Relaxed surfaces of TiCu2Te4Cs2 (C222)

Miller indices refer to the conventional cell with roughly a = 6.2 Å, b = 15.7 Å, c = 6.2 Å. A slab's termination, or an adsorbate's site, needn't be the most stable one. Unless it was free, the lattice is the bulk crystal's, which may come from another functional.

A (010) slab (4 Cs, 4 Cu, 8 Te and 2 Ti atoms), relaxed in r2SCAN:
18
Lattice="6.204 0 0 0 6.2047 0 0 0 31.7998" pbc="T T F"
Cs 1.62 1.61 8.629
Te 4.683 1.536 10.591
Te 1.551 4.673 10.591
Cu 0.005 3.098 12.048
Ti 6.2 6.188 12.05
Cu 3.11 6.197 12.053
Te 1.538 1.53 13.507
Te 4.668 4.651 13.503
Cs 4.633 1.54 15.9
Cs 1.571 4.642 15.9
Te 1.536 1.549 18.297
Te 4.666 4.632 18.293
Cu 3.094 3.095 19.747
Ti 0.004 3.086 19.75
Cu 6.199 6.2 19.752
Te 4.653 1.57 21.209
Te 1.521 4.639 21.209
Cs 4.584 4.712 23.171

A (010) slab (4 Cs, 4 Cu, 8 Te and 2 Ti atoms), relaxed in r2SCAN with the first 7 atoms held:
18
Lattice="6.204 0 0 0 6.2047 0 0 0 29.4017" pbc="T T F"
Cu 0 0 12.045
Ti 0 3.102 12.045
Cu 3.102 3.102 12.045
Te 4.668 1.563 13.502
Te 1.536 4.642 13.502
Cs 1.57 1.551 15.9
Cs 4.633 4.654 15.9
Cs 4.628 1.526 8.461
Cs 1.576 4.678 8.461
Te 1.54 1.563 10.543
Te 4.664 4.642 10.543
Te 4.64 1.57 18.139
Te 1.564 4.635 18.139
Ti 0 0 19.577
Cu 3.102 0 19.608
Cu 0 3.102 19.613
Te 1.536 1.533 20.985
Te 4.668 4.671 20.985

A (001) slab (12 Cs, 12 Cu, 24 Te and 6 Ti atoms), relaxed in r2SCAN with the first 32 atoms held:
54
Lattice="8.3107 0 0 -3.6782 11.5124 0 0 0 34.9919" pbc="T T F"
Te 7.534 1.972 12.828
Te 3.093 3.784 12.828
Te 1.539 7.728 12.828
Te -2.901 9.541 12.828
Cs 4.155 0 12.862
Cs -1.839 5.756 12.862
Cu 0 0 14.394
Cu 2.316 5.756 14.394
Cs 5.313 2.878 15.925
Cs -0.681 8.634 15.925
Te 1.926 0.884 15.96
Te 0.39 4.872 15.96
Te 4.242 6.64 15.96
Te 2.706 10.628 15.96
Ti 0 0 17.496
Cu 1.158 2.878 17.496
Ti 2.316 5.756 17.496
Cu 3.474 8.634 17.496
Te 7.534 1.972 19.032
Te 3.093 3.784 19.032
Te 1.539 7.728 19.032
Te -2.901 9.541 19.032
Cs 4.155 0 19.066
Cs -1.839 5.756 19.066
Cu 0 0 20.598
Cu 2.316 5.756 20.598
Cs 5.313 2.878 22.129
Cs -0.681 8.634 22.129
Te 1.926 0.884 22.164
Te 0.39 4.872 22.164
Te 4.242 6.64 22.164
Te 2.706 10.628 22.164
Cu 0 0 8.729
Cs 5.334 3.009 9.514
Cs -0.702 8.503 9.514
Te 2.009 0.914 9.768
Te 0.39 4.849 9.764
Te 4.242 6.664 9.764
Te 2.624 10.599 9.768
Ti 0 0 11.344
Cu 1.14 2.908 11.313
Ti 2.316 5.756 11.261
Cu 3.493 8.604 11.313
Ti 0 0 23.73
Cu 1.092 2.859 23.679
Ti 2.316 5.756 23.65
Cu 3.541 8.653 23.679
Te 7.5 1.987 25.213
Te 3.095 3.698 25.226
Te 1.537 7.814 25.226
Te -2.867 9.526 25.213
Cs -1.839 5.756 25.444
Cs 4.155 0 25.5
Cu 2.316 5.756 26.273

A (110) slab (12 Cs, 12 Cu, 24 Te and 6 Ti atoms), relaxed in r2SCAN:
54
Lattice="8.3107 0 0 0 12.4079 0 0 0 33.6486" pbc="T T F"
Cs 5.573 4.753 8.137
Cu 0.819 12.333 8.691
Te 7.4 1.585 9.12
Te 7.545 7.782 9.112
Te 1.975 4.644 10.124
Te 1.911 10.815 10.252
Ti 0.059 6.213 11.007
Cs 4.223 7.832 10.996
Cs 4.12 1.524 11.085
Cu 0.061 3.112 11.071
Cu 8.235 9.286 11.117
Ti 8.234 0 11.155
Te 6.417 4.675 11.892
Te 6.348 10.871 12.022
Te 0.817 7.725 13.026
Te 0.751 1.54 13.079
Cs 3.026 4.637 13.885
Cu 7.176 6.199 13.909
Cs 2.977 10.823 14.003
Cu 7.136 12.401 13.989
Te 5.245 7.746 14.823
Te 5.193 1.523 14.877
Te 7.919 4.648 15.907
Te 7.922 10.881 15.979
Cu 5.994 3.096 16.828
Ti 6.007 6.201 16.792
Cs 1.843 7.769 16.788
Cu 5.995 9.3 16.82
Cs 1.836 1.565 16.86
Ti 5.982 12.405 16.857
Te 4.067 4.677 17.669
Te 4.07 10.852 17.742
Te 6.744 1.542 18.825
Te 6.796 7.727 18.771
Cs 0.701 4.619 19.645
Cu 4.852 6.197 19.66
Cu 4.813 12.403 19.739
Cs 0.652 10.841 19.764
Te 2.861 1.521 20.622
Te 2.927 7.744 20.569
Te 5.641 4.667 21.626
Te 5.572 10.879 21.757
Cu 3.754 3.083 22.532
Ti 3.755 6.204 22.494
Ti 3.619 0.009 22.642
Cs 7.869 7.728 22.564
Cu 3.617 9.316 22.578
Cs 7.766 1.628 22.652
Te 1.767 4.611 23.397
Te 1.703 10.848 23.524
Te 4.444 1.578 24.537
Te 4.589 7.789 24.528
Cu 2.859 6.13 24.958
Cs 6.416 10.957 25.512

A (021) slab (12 Cs, 12 Cu, 24 Te and 6 Ti atoms), relaxed in r2SCAN with the first 24 atoms held:
54
Lattice="10.3709 0 0 3.7122 11.8412 0 0 0 30.8803" pbc="T T F"
Te 10.667 1.52 12.717
Te 12.523 7.441 12.717
Cu 3.712 5.339 13.023
Cu 5.568 11.259 13.023
Te 4.336 0.254 13.33
Te 6.192 6.174 13.33
Cs 9.837 5.044 14.247
Cs 11.693 10.965 14.247
Te 3.105 3.916 15.157
Te 4.961 9.837 15.157
Cu 4.639 1.797 15.44
Ti 5.567 4.757 15.44
Cu 6.495 7.717 15.44
Ti 7.423 10.678 15.44
Te 7.109 2.661 15.724
Te 8.965 8.581 15.724
Cs 10.741 1.51 16.633
Cs 12.597 7.43 16.633
Te 4.008 0.357 17.55
Te 5.864 6.277 17.55
Cu 7.423 4.175 17.857
Cu 9.279 10.096 17.857
Te 9.903 5.011 18.163
Te 11.759 10.932 18.163
Te 0.681 1.506 8.475
Te 2.411 7.371 8.507
Cu 8.87 0.425 8.557
Cs 5.899 6.329 9.307
Cs 4.112 0.421 9.42
Te 11.561 10.953 10.345
Te 9.698 5.08 10.367
Ti 0.039 0.013 10.62
Cu 11.263 3.005 10.635
Ti 12.174 5.948 10.558
Cu 2.822 8.833 10.59
Te 3.397 3.853 10.844
Te 5.284 9.769 10.873
Cs 7.026 2.725 11.854
Cs 8.876 8.538 11.862
Cs 3.178 3.904 19.018
Cs 5.044 9.768 19.022
Te 6.8 2.796 20.01
Te 8.696 8.689 20.034
Cu 10.264 6.564 20.247
Cu 8.296 0.621 20.291
Ti 9.25 3.631 20.263
Ti 11.2 9.501 20.318
Te 0.47 1.432 20.54
Te 2.366 7.375 20.507
Cs 4.389 0.289 21.534
Cs 6.088 6.315 21.511
Cu 10.744 3.094 22.328
Te 9.565 5.225 22.406
Te 11.528 11.013 22.37
